Relaxed crystal structures

CaAgAs (P4/nmm), relaxed in PBE:
{"group": "P4/nmm", "origin": 2, "cell": {"a": 4.29, "c": 7.277}, "sites": [["Ca", "2c", 0.25, 0.25, 0.6722], ["Ag", "2a", 0.75, 0.25, 0], ["As", "2c", 0.25, 0.25, 0.2553]]}

CuZnAs (P4/nmm), relaxed in PBE:
{"group": "P4/nmm", "origin": 2, "cell": {"a": 4.058, "c": 5.824}, "sites": [["Zn", "2c", 0.25, 0.25, 0.7033], ["Cu", "2a", 0.75, 0.25, 0], ["As", "2c", 0.25, 0.25, 0.2734]]}

YAsS (P4/nmm), relaxed in PBE:
{"group": "P4/nmm", "origin": 2, "cell": {"a": 3.825, "c": 8.527}, "sites": [["Y", "2c", 0.25, 0.25, 0.2915], ["As", "2a", 0.75, 0.25, 0], ["S", "2c", 0.25, 0.25, 0.626]]}

ScAsS (P4/nmm), relaxed in PBE:
{"group": "P4/nmm", "origin": 2, "cell": {"a": 3.692, "c": 8.076}, "sites": [["Sc", "2c", 0.25, 0.25, 0.293], ["As", "2a", 0.75, 0.25, 0], ["S", "2c", 0.25, 0.25, 0.6239]]}

ThSbAs (P4/nmm), relaxed in PBE:
{"group": "P4/nmm", "origin": 2, "cell": {"a": 4.262, "c": 8.822}, "sites": [["Th", "2c", 0.25, 0.25, 0.3022], ["Sb", "2a", 0.75, 0.25, 0], ["As", "2c", 0.25, 0.25, 0.6414]]}

YAsS (P21/m), relaxed in r2SCAN:
{"group": "P2_1/m", "cell": {"a": 3.858, "b": 3.817, "c": 8.504, "beta": 89.32}, "sites": [["Y", "2e", 0.2408, 0.25, 0.2083], ["As", "2e", 0.7134, 0.25, 0.4967], ["S", "2e", 0.2538, 0.25, 0.874]]}
